Relaxed crystal structures

Ca2ZnO3 (Cmc21), relaxed in HSE06:
{"group": "Cmc2_1", "cell": {"a": 11.256, "b": 6.489, "c": 4.85}, "sites": [["Ca", "8b", 0.1603, 0.1766, 0], ["Zn", "4a", 0, 0.3391, 0.4689], ["O", "4a", 0, 0.3668, 0.0517], ["O", "8b", 0.1538, 0.1768, 0.5107]]}

Ca2CdO3 (Cmcm), relaxed in HSE06:
{"group": "Cmcm", "cell": {"a": 11.827, "b": 6.804, "c": 4.768}, "sites": [["Ca", "8g", 0.1641, 0.1711, 0.25], ["Cd", "4c", 0, 0.667, 0.25], ["O", "4c", 0, 0.3402, 0.25], ["O", "8g", 0.1655, 0.8335, 0.25]]}

Sr2CdO3 (Cmcm), relaxed in HSE06:
{"group": "Cmcm", "cell": {"a": 12.285, "b": 7.097, "c": 5.074}, "sites": [["Sr", "8g", 0.1612, 0.1748, 0.25], ["Cd", "4c", 0, 0.6625, 0.25], ["O", "4c", 0, 0.3561, 0.25], ["O", "8g", 0.1574, 0.8269, 0.25]]}

Mg2ZnO3 (Cmcm), relaxed in HSE06:
{"group": "Cmcm", "cell": {"a": 10.431, "b": 6.021, "c": 4.248}, "sites": [["Mg", "8g", 0.1662, 0.1675, 0.25], ["Zn", "4c", 0, 0.667, 0.25], ["O", "4c", 0, 0.3316, 0.25], ["O", "8g", 0.1681, 0.835, 0.25]]}

Sr2ZnO3 (Cmc21), relaxed in HSE06:
{"group": "Cmc2_1", "cell": {"a": 11.767, "b": 6.637, "c": 5.276}, "sites": [["Sr", "8b", 0.1573, 0.1862, 0], ["Zn", "4a", 0, 0.3373, 0.4705], ["O", "4a", 0, 0.3872, 0.0989], ["O", "8b", 0.1476, 0.1809, 0.521]]}

MgZn2O3 (Cmc21), relaxed in HSEsol:
{"group": "Cmc2_1", "cell": {"a": 9.678, "b": 5.588, "c": 5.138}, "sites": [["Zn", "8b", 0.1668, 0.1676, 0], ["Mg", "4a", 0, 0.3314, 0.4982], ["O", "4a", 0, 0.3357, 0.1161], ["O", "8b", 0.1663, 0.166, 0.6163]]}
